Relaxed structures: Pnma Sb2Se3(100) on Fm-3m PbS(100)

3 cells of Sb2Se3(100) on 8 of PbS(100), with [010] along [001]; the film is strained by +2.2% and −0.7% in the plane and −0.4% along its normal. The learned potential PET-MAD placed the film on the substrate, for up to three pairs of terminations. DFT then relaxed up to 6 Å on each side of the interface, with the rest of the substrate held and the rest of the film rigid, and the same atoms of each slab alone.

The strained slab of Pnma Sb2Se3(100) alone (48 Sb and 72 Se atoms), relaxed in r2SCAN+rVV10:
120
Lattice="8.4066 8.4066 0 -8.4066 8.4066 0 0 0 38.4" pbc="T T F"
Se -6.003 8.897 7.71
Se -3.2 11.699 7.711
Se -0.398 14.501 7.71
Sb -0.224 0.314 8.54
Sb 2.579 3.117 8.542
Se -5.23 5.323 8.475
Sb 5.381 5.919 8.542
Se -2.427 8.125 8.474
Se 0.374 10.926 8.474
Se -0.283 3.176 9.623
Se 2.52 5.979 9.624
Se 5.322 8.782 9.623
Sb -4.699 7.594 9.723
Sb -1.897 10.395 9.723
Sb 0.905 13.197 9.722
Sb -3.307 3.399 10.629
Sb -0.504 6.201 10.629
Sb 2.298 9.003 10.63
Se -7.968 8.06 10.925
Se -5.165 10.862 10.928
Se -2.363 13.664 10.927
Se -2.949 5.843 11.696
Se -0.146 8.645 11.697
Se 2.656 11.447 11.697
Sb 0.477 2.407 11.97
Sb 3.28 5.209 11.97
Sb 6.081 8.011 11.969
Se -2.238 2.329 12.777
Se 0.565 5.131 12.777
Se 3.366 7.934 12.778
Se -4.997 7.899 13.671
Se -2.194 10.702 13.671
Se 0.608 13.504 13.671
Sb -5.105 5.221 14.476
Sb -2.303 8.023 14.476
Sb 0.499 10.826 14.476
Se -0.111 0.22 14.663
Se 2.691 3.022 14.663
Se 5.494 5.825 14.663
Se -2.326 5.23 15.541
Se 0.476 8.032 15.541
Se 3.279 10.834 15.541
Sb -6.128 9.034 15.795
Sb -3.326 11.836 15.795
Sb -0.524 14.639 15.795
Sb -2.029 2.147 16.584
Sb 0.773 4.949 16.584
Sb 3.575 7.752 16.584
Se -5.853 5.972 16.841
Se -3.05 8.774 16.841
Se -0.248 11.576 16.841
Se 0.348 2.573 17.734
Se 3.15 5.375 17.734
Se 5.952 8.177 17.734
Sb -3.071 5.968 17.914
Sb -0.268 8.77 17.914
Sb 2.534 11.573 17.914
Se -3.175 3.294 18.704
Se -0.373 6.096 18.704
Se 2.429 8.899 18.704
Se -5.972 8.898 19.638
Se -3.17 11.7 19.638
Se -0.367 14.502 19.638
Sb -0.259 0.356 20.453
Sb 2.543 3.158 20.453
Sb 5.345 5.96 20.453
Se -5.248 5.361 20.628
Se -2.446 8.163 20.628
Se 0.356 10.965 20.628
Se -0.239 3.157 21.517
Se 2.563 5.959 21.517
Se 5.365 8.761 21.517
Sb -4.836 7.754 21.758
Sb -2.034 10.556 21.758
Sb 0.768 13.358 21.758
Sb -3.332 3.436 22.558
Sb -0.529 6.238 22.558
Sb 2.273 9.04 22.558
Se -7.922 8.018 22.821
Se -5.12 10.821 22.821
Se -2.318 13.623 22.821
Se -2.913 5.82 23.698
Se -0.111 8.622 23.698
Se 2.691 11.425 23.698
Sb 0.498 2.405 23.886
Sb 3.3 5.207 23.886
Sb 6.102 8.009 23.886
Se -2.192 2.288 24.677
Se 0.611 5.09 24.677
Se 3.413 7.892 24.677
Se -4.997 7.899 25.621
Se -2.194 10.702 25.621
Se 0.608 13.504 25.621
Sb -5.104 5.185 26.449
Sb -2.302 7.987 26.449
Sb 0.501 10.79 26.449
Se -0.126 0.23 26.681
Se 2.676 3.032 26.681
Se 5.478 5.834 26.681
Se -2.336 5.242 27.496
Se 0.466 8.044 27.496
Se 3.268 10.846 27.496
Sb -6.088 8.986 27.759
Sb -3.286 11.788 27.759
Sb -0.484 14.591 27.759
Sb -1.88 1.983 28.71
Sb 0.922 4.785 28.71
Sb 3.724 7.588 28.71
Se -5.881 5.987 28.777
Se -3.079 8.79 28.777
Se -0.277 11.592 28.777
Se 0.405 2.498 29.944
Se 3.208 5.301 29.944
Sb -3.017 5.915 29.876
Se 6.01 8.103 29.944
Sb -0.215 8.717 29.876
Sb 2.587 11.52 29.876
Se -3.185 3.289 30.726
Se -0.382 6.091 30.726
Se 2.42 8.893 30.726
